Relaxed structures: Pm-3m CsBr(110) on P3121 B2O3(01-11)

3 cells of CsBr(110) on 2 of B2O3(01-11), with [001] along [2-1-10]; the film is strained by +1.2% and −0.6% in the plane and +0.0% along its normal. The learned potential PET-MAD placed the film on the substrate, for up to three pairs of terminations. DFT then relaxed up to 6 Å on each side of the interface, with the rest of the substrate held and the rest of the film rigid, and the same atoms of each slab alone.

The interface (60 B, 18 Br, 18 Cs and 90 O atoms), relaxed in r2SCAN+rVV10:
186
Lattice="4.3238 0 0 0 18.0125 0 0 0 48" pbc="T T F"
O 2.57 7.675 7.068
O 0.408 16.682 7.068
O 0.463 1.024 7.357
O 2.625 10.03 7.357
B 1.991 8.814 7.514
B 4.153 17.82 7.514
O 4.031 5.937 7.595
O 1.869 14.944 7.595
O 1.55 4.587 7.902
O 3.712 13.593 7.902
B 0.189 4.744 7.981
B 3.13 6.853 8.016
B 2.351 13.751 7.981
B 0.968 15.86 8.016
B 2.34 3.559 8.316
O 3.711 3.671 8.303
O 0.888 8.745 8.349
B 0.178 12.565 8.316
O 1.549 12.678 8.303
O 3.05 17.751 8.349
B 0.723 1.622 8.568
B 2.885 10.628 8.568
O 1.827 2.389 8.776
O 3.988 11.395 8.776
O 2.824 7.083 9.348
O 0.662 16.089 9.348
B 3.348 0.27 9.57
B 1.186 9.276 9.57
O 0.051 1.181 9.695
O 2.213 10.187 9.695
O 0.146 5.863 10.496
B 3.411 6.724 10.531
O 2.308 14.869 10.496
B 1.249 15.73 10.531
O 0.484 8.847 10.654
O 2.646 17.853 10.654
O 1.846 4.427 11.115
O 4.008 13.433 11.115
B 0.813 5.228 11.505
B 2.975 14.235 11.505
O 3.703 3.112 11.557
B 2.342 3.252 11.598
O 1.541 12.118 11.557
B 0.18 12.258 11.598
O 2.838 7.156 11.707
O 0.677 16.162 11.707
B 0.172 2.049 11.892
O 1.535 2.202 11.946
B 2.334 11.055 11.892
O 3.697 11.209 11.946
B 2.959 0.071 11.964
B 0.797 9.078 11.964
O 4 0.864 12.357
O 1.838 9.87 12.357
O 0.524 5.508 12.816
O 2.686 14.514 12.816
B 3.355 7.589 12.906
B 1.193 16.595 12.906
O 0.103 8.443 12.963
O 2.265 17.449 12.963
O 2.265 4.308 13.907
O 0.103 13.314 13.907
B 1.193 5.161 13.964
B 3.355 14.168 13.964
O 2.686 7.243 14.055
O 0.524 16.249 14.055
O 4 2.881 14.513
O 1.838 11.887 14.513
O 1.535 1.542 14.924
B 2.959 3.673 14.906
O 3.697 10.548 14.924
B 0.797 12.679 14.906
B 0.172 1.696 14.978
B 2.334 10.702 14.978
O 0.647 5.597 15.138
O 2.809 14.603 15.138
B 2.334 0.492 15.298
B 0.172 9.498 15.298
O 3.697 0.645 15.352
B 2.959 7.521 15.369
O 1.535 9.652 15.352
B 0.797 16.527 15.369
O 4 8.313 15.763
O 1.838 17.319 15.763
O 2.686 3.951 16.221
O 0.524 12.957 16.221
B 1.193 6.032 16.312
B 3.355 15.039 16.312
O 2.265 6.886 16.369
O 0.103 15.892 16.369
O 0.103 2.751 17.312
O 2.265 11.757 17.312
B 3.355 3.604 17.369
B 1.193 12.611 17.369
O 0.524 5.686 17.46
O 2.686 14.692 17.46
O 1.838 1.324 17.918
O 4 10.33 17.918
B 0.752 2.056 18.285
B 2.951 11.119 18.314
O 3.698 17.985 18.286
B 2.332 0.124 18.365
O 1.541 9.01 18.368
B 0.174 9.162 18.426
O 2.829 4.038 18.561
O 0.672 13.058 18.553
B 0.174 16.928 18.646
B 2.338 7.955 18.721
O 1.536 17.067 18.681
B 0.813 5.968 18.773
O 3.7 8.103 18.783
B 2.981 14.957 18.772
O 1.845 6.765 19.176
O 4.009 15.765 19.164
O 0.412 2.259 19.603
O 2.655 11.397 19.623
B 3.395 4.474 19.733
B 1.26 13.446 19.734
O 0.137 5.327 19.779
O 2.316 14.32 19.781
O 2.186 0.948 20.506
O 0.072 10.147 20.641
B 1.148 1.841 20.66
B 3.332 11.026 20.76
O 2.792 4.1 20.907
O 0.65 13.078 20.898
O 4 17.749 21.375
B 2.914 0.52 21.598
O 1.782 8.87 21.616
B 0.692 9.691 21.787
O 0.891 2.385 21.893
O 1.548 16.47 21.864
B 0.178 16.585 21.868
O 3.643 7.52 21.976
B 2.27 7.664 21.968
O 2.925 11.49 21.971
B 3.091 4.341 22.232
B 0.955 13.278 22.226
B 2.343 15.403 22.232
B 0.125 6.445 22.267
O 1.485 6.606 22.326
O 3.708 15.581 22.334
B 2.027 2.336 22.667
O 3.986 5.243 22.667
O 1.859 14.222 22.663
O 2.73 1.165 22.793
O 0.324 10.171 23
B 3.893 11.396 23.02
O 2.548 3.484 23.174
O 0.338 12.568 23.194
Br 2.808 11.327 25.035
Cs 0.122 14.613 25.447
Cs 0.374 8.393 25.534
Cs 0.126 2.646 25.605
Br 2.25 17.5 25.608
Br 2.413 5.611 25.815
Br 2.406 8.679 28.537
Cs 0.212 11.569 28.524
Br 2.338 14.469 28.482
Cs 0.15 17.551 28.523
Br 2.343 2.548 28.584
Cs 0.222 5.586 28.634
Cs 0.201 2.566 31.559
Br 2.363 5.568 31.559
Cs 0.201 8.57 31.559
Br 2.363 11.572 31.559
Cs 0.201 14.574 31.559
Br 2.363 17.576 31.559
Br 2.363 2.566 34.578
Cs 0.201 5.568 34.578
Br 2.363 8.57 34.578
Cs 0.201 11.572 34.578
Br 2.363 14.574 34.578
Cs 0.201 17.576 34.578
Cs 0.211 2.574 37.607
Br 2.355 5.566 37.614
Cs 0.211 8.579 37.607
Br 2.355 11.57 37.614
Cs 0.211 14.583 37.607
Br 2.355 17.574 37.614
Br 2.365 2.562 40.629
Cs 0.206 5.568 40.617
Br 2.365 8.566 40.629
Cs 0.206 11.572 40.617
Br 2.365 14.571 40.629
Cs 0.206 17.577 40.617

The strained slab of Pm-3m CsBr(110) alone (18 Br and 18 Cs atoms), relaxed in r2SCAN+rVV10:
36
Lattice="4.3238 0 0 0 18.0125 0 0 0 28.8" pbc="T T F"
Cs 0.167 2.726 6.843
Br 2.323 5.723 6.829
Cs 0.173 8.729 6.848
Br 2.329 11.734 6.833
Cs 0.165 14.739 6.848
Br 2.326 17.74 6.834
Br 2.329 8.731 9.847
Br 2.33 14.737 9.847
Br 2.331 2.726 9.852
Cs 0.168 5.728 9.865
Cs 0.17 11.732 9.865
Cs 0.174 17.735 9.866
Cs 0.17 2.721 12.901
Br 2.332 5.723 12.901
Cs 0.17 8.726 12.901
Br 2.332 11.728 12.901
Cs 0.17 14.73 12.901
Br 2.332 17.732 12.901
Br 2.332 2.721 15.921
Cs 0.17 5.723 15.921
Br 2.332 8.726 15.921
Cs 0.17 11.728 15.921
Br 2.332 14.73 15.921
Cs 0.17 17.732 15.921
Cs 0.18 2.73 18.949
Cs 0.18 8.734 18.949
Cs 0.18 14.738 18.949
Br 2.323 5.722 18.956
Br 2.323 11.726 18.956
Br 2.323 17.73 18.956
Br 2.333 2.718 21.971
Cs 0.175 5.724 21.959
Br 2.333 8.722 21.971
Cs 0.175 11.728 21.959
Br 2.333 14.726 21.971
Cs 0.175 17.732 21.959
